Relaxed structures: amorphous Fe72P20Ta8

A learned potential made each cell by melting and quenching, and DFT then relaxed it at 0 K.

A cell of the glass, with its volume free (Fe72P20Ta8), relaxed in r2SCAN:
100
Lattice="10.7044 0 0 0 10.7044 0 0 0 10.7044" pbc="T T T"
Fe 3.587 2.62 0.234
Fe 1.411 4.211 0.18
P 5.609 6.79 0.316
P 7.01 10.368 0.432
P 0.068 0.409 0.508
Ta 3.433 8.289 0.619
Fe 5.633 4.21 0.822
Fe 10.323 5.827 0.85
Fe 0.42 8.606 0.975
Fe 2.289 10.687 1.114
Fe 4.765 0.168 1.216
Fe 6.945 1.797 1.407
Fe 1.991 6.302 1.493
Fe 1.269 2.283 1.63
Fe 8.348 3.992 1.789
Fe 8.993 7.763 1.8
Fe 8.889 10.208 1.824
Fe 9.567 1.867 1.88
Fe 7.16 6.077 1.994
P 4.948 2.342 2.142
Ta 5.988 8.572 2.144
Fe 4.546 5.988 2.23
Fe 3.182 3.923 2.27
Fe 0.478 4.338 2.524
P 1.946 8.702 2.612
P 9.35 5.663 2.911
Fe 3.188 1.419 3.038
Ta 0.734 0.255 3.188
P 7.836 2.382 3.317
Fe 6.096 3.976 3.285
Fe 6.199 0.502 3.376
Fe 3.777 9.846 3.39
Fe 0.492 7.035 3.45
P 2.168 5.515 3.655
P 7.813 9.313 3.669
Fe 3.769 7.504 3.896
Fe 9.945 2.873 3.967
Fe 10.037 9.013 4.024
Fe 6.135 6.362 4.194
Fe 8.927 0.527 4.269
Fe 8.438 7.163 4.253
Fe 8.068 4.576 4.478
Fe 4.615 2.666 4.636
Fe 4.178 5.032 4.562
Ta 1.841 3.294 4.794
Fe 5.929 8.749 4.898
Fe 1.606 8.856 4.882
Fe 10.487 5.254 4.959
Fe 2.285 0.497 5.185
Fe 4.784 0.301 5.266
Fe 7.172 2.206 5.372
P 0.14 1.47 5.466
Ta 2.333 6.402 6.031
Fe 8.264 9.146 6.013
Fe 3.733 8.934 6.052
P 6.685 0.041 6.337
Ta 6.247 4.417 6.278
Fe 4.901 6.757 6.335
Fe 7.407 6.803 6.308
Fe 0.215 10.137 6.339
Ta 10.268 7.323 6.449
P 3.553 1.77 6.458
Fe 9.644 3.313 6.48
Fe 8.767 0.935 6.712
Fe 3.651 3.987 6.763
Fe 0.865 4.742 7.074
Fe 5.724 2.051 7.242
Fe 1.448 2.204 7.218
P 1.624 8.499 7.329
Fe 6.137 8.612 7.487
Fe 2.346 10.669 7.683
P 9.448 9.569 7.906
Fe 4.834 10.585 7.89
P 7.75 5.265 8.035
P 3.719 5.871 8.204
Fe 7.843 2.693 8.257
Fe 8.476 7.54 8.354
Fe 3.66 8.34 8.495
Fe 3.689 1.947 8.644
Fe 7.421 10.467 8.627
Fe 10.244 1.041 8.653
Fe 5.889 6.508 8.703
P 0.269 3.304 8.768
Fe 2.51 4.008 8.85
Fe 9.936 5.414 8.771
Fe 5.223 3.975 9.004
Ta 1.536 6.76 9.372
Fe 1.285 9.562 9.587
Fe 5.843 1.409 9.84
Fe 1.617 1.586 9.832
Fe 5.482 9.232 9.937
P 3.536 10.58 9.874
P 9.856 7.409 10.116
Fe 9.318 9.593 10.169
Fe 8.573 1.236 10.392
Fe 7.989 5.62 10.4
P 7.415 3.261 10.467
Fe 9.803 3.402 10.637
Fe 3.649 5.418 10.585
Fe 7.477 8.058 10.56

A cell of the glass, with its volume free (Fe72P20Ta8), relaxed in r2SCAN:
100
Lattice="10.7322 0 0 0 10.7322 0 0 0 10.7322" pbc="T T T"
Fe 7.561 2.465 0.054
Fe 10.329 2.25 0.16
P 6.904 0.293 0.314
Fe 5 5.906 0.349
P 5.995 8.015 0.383
P 10.277 5.189 0.567
Fe 10.49 7.502 0.61
P 5.46 3.547 0.71
Fe 3.279 3.91 0.749
Fe 8.369 8.964 0.933
Ta 0.474 10.097 0.96
Fe 7.241 4.912 1.158
P 2.029 7.913 1.162
Fe 4.662 1.287 1.25
Fe 3.292 9.849 1.297
Fe 1.081 3.826 1.522
Fe 2.024 1.404 1.559
Fe 9.059 3.572 1.835
Fe 5.841 9.742 1.921
Ta 8.636 0.747 2.094
Fe 4.224 7.437 2.11
Fe 8.996 6.349 2.157
Fe 6.667 7.032 2.371
P 10.722 2.014 2.45
Fe 6.517 2.6 2.477
Fe 2.42 5.703 2.527
Fe 4.97 4.882 2.656
Fe 9.823 8.699 2.863
Fe 3.539 2.826 2.992
P 7.748 9.43 3.253
P 3.965 9.302 3.412
Fe 0.087 0.011 3.541
Fe 2.523 0.255 3.485
Fe 1.638 8.487 3.485
Fe 4.89 0.686 3.618
Fe 7.658 4.966 3.673
P 10.525 6.744 3.777
Ta 10.524 4.283 3.909
P 8.242 2.766 4.072
Fe 7.185 0.742 4.218
Fe 1.35 2.29 4.185
Fe 5.912 8.668 4.219
Fe 3.643 7.279 4.539
Fe 3.169 4.629 4.64
Fe 5.674 6.055 4.567
Fe 8.237 7.627 4.565
Ta 5.758 3.223 4.855
Fe 1.503 6.304 5.213
Fe 9.939 1.709 5.335
Fe 10.672 8.428 5.334
Fe 8.944 10.074 5.25
Fe 1.28 10.492 5.473
Ta 3.284 1.825 5.681
Fe 3.946 9.755 5.695
P 5.578 0.839 5.866
P 7.575 5.942 5.852
Fe 9.913 6.002 6.028
Fe 8.713 3.868 6.053
Fe 1.181 3.862 6.193
Fe 5.875 7.655 6.309
Fe 7.667 1.559 6.466
Fe 2.196 8.322 6.527
P 3.673 4.104 6.775
Fe 3.805 6.436 6.788
P 0.932 1.583 6.881
Fe 5.847 5.019 7.026
Ta 8.45 8.023 7.291
Fe 6.329 9.777 7.265
Fe 10.678 10.033 7.436
Fe 5.339 2.731 7.49
P 0.219 7.717 7.524
Fe 2.342 10.643 7.606
P 10.217 4.442 7.736
P 8.519 10.559 7.696
Fe 1.632 5.709 7.845
Fe 4.543 0.542 7.923
P 7.475 3.266 8.003
Fe 8.074 5.524 7.984
Fe 4.057 8.911 8.07
Fe 9.532 2.095 8.247
Fe 2.693 2.491 8.183
Fe 6.834 1.045 8.822
Ta 5.855 7.094 8.799
Fe 3.948 4.696 9.024
P 3.39 6.899 9.081
Fe 10.248 6.31 9.167
Fe 0.708 0.793 9.252
Ta 1.706 8.654 9.431
Fe 7.396 9.27 9.443
Fe 0.84 3.962 9.467
Fe 6.365 4.505 9.536
Fe 9.824 8.885 9.469
Fe 4.564 2.259 9.745
Fe 8.915 4.133 9.786
Fe 2.977 0.243 9.951
Fe 5.134 10.017 9.97
Fe 9.049 0.352 10.079
P 2.115 2.375 10.334
Fe 8.085 6.82 10.341
Fe 1.839 5.916 10.648

A cell of the glass, with its volume free (Fe72P20Ta8), relaxed in r2SCAN:
100
Lattice="10.7126 0 0 0 10.7126 0 0 0 10.7126" pbc="T T T"
Fe 8.167 10.702 0.036
Fe 6.969 4.43 0.18
Fe 9.223 5.213 0.2
Fe 1.424 8.427 0.237
Fe 6.784 8.665 0.187
Ta 9.201 2.482 0.317
Ta 4.084 9.096 0.597
Fe 5.251 6.606 0.714
Fe 10.433 10.489 0.782
P 7.653 6.764 0.989
P 2.221 2.593 1.122
P 2.947 6.943 1.127
Fe 6.652 2.219 1.168
Fe 6.023 10.68 1.265
Fe 2.122 0.375 1.69
Fe 0.492 4.268 1.699
Fe 3.018 4.668 1.688
P 5.282 4.068 1.787
P 10.704 8.353 1.956
Fe 8.466 8.989 2.047
Fe 4.239 2.012 2.055
Fe 0.22 1.877 2.152
Fe 9.577 6.365 2.239
Fe 8.793 3.667 2.493
Fe 6.732 5.501 2.565
Fe 1.271 6.474 2.586
Fe 6.237 8.01 2.662
Ta 8.409 0.928 2.77
Fe 2.179 8.918 2.84
P 4.067 10.421 2.821
Fe 4.076 6.688 3.118
Fe 10.659 10.268 3.134
Fe 6.48 2.805 3.44
Fe 2.168 2.781 3.478
Fe 6.247 10.325 3.673
Fe 4.441 4.126 3.846
Fe 4.633 1.547 4.303
Ta 10.338 4.748 4.31
Fe 2.239 5.085 4.31
Fe 8.222 6.973 4.264
Fe 10.587 7.895 4.32
P 7.517 4.689 4.403
Fe 10.518 1.72 4.466
Fe 4.149 8.724 4.496
Fe 8.476 9.454 4.513
P 2.242 7.385 4.586
Ta 2.258 0.395 4.716
Fe 5.802 6.274 4.858
P 6.456 8.438 4.936
Fe 8.434 2.813 5.001
P 6.918 1.18 5.121
P 10.689 10.198 5.333
P 1.153 3.152 5.564
Fe 5.822 3.441 5.933
P 4.073 5.076 5.85
P 9.554 6.389 5.981
Fe 3.345 2.693 6.053
Fe 9.077 0.726 6.244
Fe 1.047 6.489 6.306
Fe 5.049 0.738 6.473
P 3.52 9.807 6.552
Fe 7.157 9.983 6.601
Fe 7.875 4.904 6.709
Fe 9.739 8.574 6.74
Fe 1.423 9.12 6.693
Fe 9.902 3.452 6.84
Fe 7.552 7.399 6.775
Fe 0.69 1.121 6.91
Fe 3.276 7.245 6.911
Fe 5.296 8.56 6.868
Fe 7.405 2.144 7.263
Fe 5.59 6.073 7.305
Fe 1.695 3.016 7.879
Fe 3.698 4.546 7.993
Fe 2.811 0.69 8.134
Fe 4.634 2.29 8.263
P 8.182 0.184 8.428
Fe 6.315 3.996 8.379
P 1.531 5.431 8.363
Ta 9.75 6.232 8.428
Fe 9.721 1.839 8.608
Fe 1.071 7.743 8.634
Fe 8.097 8.633 8.776
Fe 3.173 9.05 8.764
P 8.504 3.964 8.918
Ta 10.616 10.053 8.886
Ta 5.742 10.457 8.998
Fe 5.31 7.829 9.098
Fe 0.054 3.957 9.436
Fe 7.333 6.423 9.375
P 5.138 5.495 9.492
Fe 6.926 1.987 9.611
Fe 3.154 6.629 9.619
Fe 2.422 3.932 10.037
Fe 1.006 1.727 10.082
P 2.063 10.414 10.219
Fe 3.88 1.162 10.426
Fe 4.726 3.436 10.44
Fe 9.529 7.953 10.621
Fe 0.836 6.064 10.652

A cell of the glass, with its volume free (Fe72P20Ta8), relaxed in r2SCAN:
100
Lattice="10.7085 0 0 0 10.7085 0 0 0 10.7085" pbc="T T T"
Fe 0.703 1.663 0.084
Fe 9.232 0.017 0.235
P 3.01 0.256 0.195
Fe 6.976 2.014 0.218
P 8.022 6.883 0.168
Fe 2.092 8.282 0.157
P 6.768 10.424 0.198
Fe 9.785 5.321 0.441
Fe 9.232 2.79 0.632
Fe 4.707 9.18 0.57
Fe 3.678 5.289 0.685
Fe 7.481 4.701 0.909
Fe 1.025 3.715 1.149
Fe 10.077 8.041 1.104
Fe 7.613 8.723 1.217
Fe 0.799 10.342 1.213
Fe 5.864 6.889 1.384
Fe 5.388 3.791 1.559
Ta 4.91 1.173 1.792
Ta 1.046 6.115 1.981
P 3.241 3.456 2.073
Fe 3.591 7.421 2.063
Fe 7.669 0.375 2.167
Fe 3.048 9.865 2.17
P 1.274 8.549 2.446
Ta 10.197 1.542 2.541
Fe 2.162 1.526 2.552
Fe 9.695 4.293 2.63
Fe 8.758 6.635 2.647
Ta 7.384 2.894 2.93
Fe 5.386 9.344 2.927
Fe 9.59 9.592 2.958
P 6.319 5.227 3.066
Fe 4.021 5.348 3.277
P 7.491 8.636 3.361
Fe 1.476 3.706 3.697
Fe 4.565 2.93 4.048
Fe 1.268 10.341 4.047
Fe 3.717 0.3 4.117
Fe 6.144 0.74 4.084
P 2.151 6.223 4.161
P 8.407 0.911 4.315
Fe 5.716 7.265 4.284
Fe 0.16 7.944 4.301
Fe 3.183 8.425 4.352
P 0.664 1.748 4.693
Fe 9.457 3.066 4.659
Fe 7.797 5.08 4.787
Ta 10.504 5.469 4.88
Fe 8.469 7.57 5.053
P 5.127 9.536 5.295
Fe 5.368 5.171 5.426
Fe 9.383 9.809 5.489
Fe 2.724 2.101 5.59
Fe 6.951 2.737 5.585
Fe 2.829 4.85 5.801
Fe 4.888 1.153 6.075
Fe 1.779 7.19 6.085
P 0.825 9.191 6.122
Fe 7.251 0.281 6.276
Fe 0.652 3.262 6.416
Fe 3.015 9.946 6.429
Fe 9.441 1.445 6.469
P 4.538 3.369 6.518
P 8.789 5.903 6.65
Fe 0.968 0.629 6.703
Ta 4.359 7.53 6.786
Fe 6.778 6.906 7.005
Fe 9.189 3.824 7.138
Fe 10.011 7.716 7.107
P 7.861 8.991 7.272
Fe 6.789 4.527 7.41
Fe 5.465 10.06 7.549
Fe 0.445 5.537 7.562
P 7.723 2.214 7.74
Fe 2.522 3.774 7.874
P 2.633 6.149 7.939
Fe 3.385 1.133 7.967
Fe 9.994 10.052 7.969
Fe 5.596 2.322 8.287
Fe 4.544 4.947 8.28
Fe 1.594 8.26 8.261
P 1.224 2.104 8.483
Fe 7.618 0.186 8.761
Fe 8.677 5.949 8.902
Fe 9.599 1.685 8.985
Fe 3.634 9.402 8.965
Fe 1.52 10.688 9.174
Ta 6.245 8.33 9.31
Fe 0.081 3.879 9.411
Fe 8.788 8.57 9.444
Fe 8.014 3.71 9.462
Fe 5.093 0.482 9.716
Fe 6.205 5.844 9.698
Fe 0.073 6.92 9.712
Fe 1.867 5.424 9.95
Fe 3.945 7.084 9.861
P 0.122 9.22 9.981
P 5.566 3.722 10.063
Ta 3.193 2.756 10.303
